Relaxed surfaces of PdHf7O16 (P1)

Miller indices refer to the conventional cell with roughly a = 7.3 Å, b = 7.3 Å, c = 11.3 Å, alpha = 108.2°, beta = 108.2°, gamma = 92.1°. A slab's termination, or an adsorbate's site, needn't be the most stable one. Unless it was free, the lattice is the bulk crystal's, which may come from another functional.

A (021) slab (56 Hf, 128 O and 8 Pd atoms), relaxed in r2SCAN with the first 83 atoms held:
192
Lattice="7.3186 0 0 -0.9626 24.5787 0 0 0 26.2329" pbc="T T F"
O 2.045 11.989 10.891
O 5.229 18.02 10.878
O 1.549 24.185 10.927
Pd 0.985 4.817 11.322
Hf 4.085 11.004 11.339
Hf 0.181 17.123 11.312
Hf 3.602 23.298 11.318
Hf 6.029 7.784 11.432
Hf 2.202 14.062 11.418
Hf 5.507 20.048 11.365
Hf 2.674 1.605 11.5
Hf 4.09 4.981 11.536
Hf 0.175 11.162 11.536
O -0.211 21.417 11.501
Hf -0.335 23.433 11.539
O 4.274 2.991 11.616
Hf 2.064 7.899 11.606
O 0.333 9.134 11.583
Hf 1.585 20.253 11.633
Hf 6.083 1.838 11.667
Hf 5.555 14.14 11.686
O 3.763 15.411 11.658
Pd 3.525 17.441 11.847
O 0.49 6.63 11.913
O -0.019 18.982 12.139
O 0.618 0.995 12.191
O 3.937 7.173 12.243
O 0.106 13.28 12.199
O 4.443 0.591 12.305
O 6.948 3.666 12.343
O 3.955 12.938 12.257
O 3.427 19.38 12.29
O 2.43 22.025 12.333
O 2.903 9.725 12.382
O 6.441 15.864 12.472
O 5.702 10.689 12.655
O 1.818 16.928 12.729
O 5.231 22.996 12.663
O 2.331 4.701 12.767
O 4.91 5.148 13.466
O 6.022 7.956 13.545
O 0.983 11.279 13.487
O 2.043 14.267 13.545
O 4.633 17.486 13.528
O 5.486 20.335 13.494
O 0.532 23.6 13.476
O 2.529 1.974 13.56
O 1.347 20.335 13.746
O 6.035 1.834 13.874
O 1.901 7.865 13.86
O 5.54 14.029 13.91
Hf 0.757 0.849 14.321
Hf 4.172 6.968 14.295
Hf 2.18 9.893 14.347
Hf 0.274 13.143 14.3
Pd 4.013 19.24 14.305
Hf 6.192 3.907 14.4
Hf 1.739 22.207 14.415
Hf 4.166 1.007 14.518
O 3.78 11.262 14.484
Hf 3.656 13.277 14.522
Hf 5.702 16.028 14.483
Hf -0.201 19.404 14.519
O 0.435 5.256 14.64
Hf 5.576 10.098 14.616
Hf 1.793 16.261 14.65
O -0.016 17.414 14.599
Hf 5.093 22.323 14.589
O 3.361 23.557 14.566
Hf 2.227 3.985 14.669
Pd 0.197 7.286 14.83
O 3.518 21.053 14.895
O 3.972 8.827 15.122
O 0.627 2.782 15.24
O 4.096 3.124 15.182
O 3.646 15.419 15.174
O -0.353 21.596 15.226
O 0.099 9.225 15.272
O 6.421 11.869 15.316
O 0.153 15.014 15.288
O 2.658 18.09 15.326
O 5.931 24.148 15.364
O 3.113 5.709 15.455
O 5.672 4.199 7.432
O 5.252 0.969 7.54
O 1.426 7.083 7.548
O 1.504 16.285 7.531
O 0.899 19.493 7.518
O 2.349 10.103 7.636
O 4.921 13.257 7.637
O 5.756 16.155 7.612
O 5.756 9.959 7.727
O 1.814 22.391 7.654
O 2.422 3.651 7.761
O 5.293 22.251 7.783
O 0.841 0.83 8.247
O 4.163 6.989 8.198
O 0.402 13.139 8.19
O 3.746 19.321 8.193
Hf 4.585 2.726 8.317
Hf 0.764 8.766 8.371
Pd 4.291 14.961 8.413
Hf 1.929 18.007 8.448
Hf 0.195 21.113 8.402
Hf 2.421 5.575 8.463
Hf 4.075 9.089 8.54
Hf 5.939 11.849 8.525
Hf 0.143 15.232 8.475
Hf 3.539 21.413 8.519
Hf 5.415 24.232 8.493
Pd 0.67 2.916 8.673
Hf 5.774 5.737 8.733
Hf 2.054 11.917 8.767
Hf 5.297 17.955 8.76
Hf 1.52 24.219 8.793
O 3.676 16.823 8.952
O 0.44 4.895 9.176
O 3.452 23.463 9.247
O 6.68 7.653 9.261
O 0.419 10.773 9.35
O 3.948 11.169 9.262
O 2.891 13.795 9.34
O -0.05 17.393 9.277
O 3.33 1.44 9.438
O 4.173 4.573 9.408
O 6.186 19.876 9.364
O -0.101 23.075 9.36
O 6.202 2.489 9.655
O 2.274 8.584 9.694
O 1.756 20.843 9.686
O 5.774 14.876 9.777
O 0.948 15.319 10.414
O 2.426 5.976 10.499
O 4.831 9.179 10.453
O 5.869 12.173 10.549
O 2.022 18.179 10.536
O 4.29 21.417 10.456
O 5.372 24.465 10.546
O 1.643 3.108 10.604
O 5.688 5.911 10.77
O 2.365 0.493 15.611
O 1.884 12.816 15.624
O 5.797 6.761 15.695
O 5.346 19.109 15.738
O 5.017 1.141 16.416
O 6.053 4.184 16.442
O 2.12 10.21 16.442
O 4.511 13.397 16.42
O 0.591 19.562 16.42
O 1.316 7.356 16.489
O 5.609 16.442 16.459
O 1.73 22.437 16.525
O 5.418 10.114 16.716
O 1.767 16.249 16.811
O 4.957 22.266 16.822
O 2.23 3.863 16.922
Hf 5.735 12.025 17.335
Hf 1.926 18.274 17.306
Hf 5.246 24.289 17.297
Hf 4.297 2.943 17.411
Hf 0.227 3.205 17.428
Hf 2.467 5.854 17.434
Pd 0.66 9.091 17.365
Hf 3.689 9.356 17.415
Hf 3.825 15.29 17.423
Hf -0.183 21.384 17.382
O 0.455 1.155 17.484
Hf -0.212 15.492 17.479
Hf 5.881 6.144 17.604
Hf 1.88 12.302 17.572
O 0.001 13.374 17.599
O 3.355 19.723 17.608
Hf 1.348 24.574 17.557
O 3.994 7.351 17.654
Hf 5.397 18.427 17.652
Pd 3.11 21.701 17.72
O 0.245 10.969 18.032
O 0.454 5.282 18.13
O 3.729 17.324 18.128
O -0.034 17.499 18.149
O -0.283 23.346 18.067
O 3.254 23.69 18.119
O 4.228 4.958 18.166
O 6.578 8.011 18.162
O 3.782 11.346 18.17
O 3.061 1.651 18.306
O 2.535 14.035 18.267
O 6.041 20.117 18.41
O 5.947 2.758 18.533
O 5.463 15.033 18.525
O 1.487 21.181 18.622
O 2.021 8.837 18.661
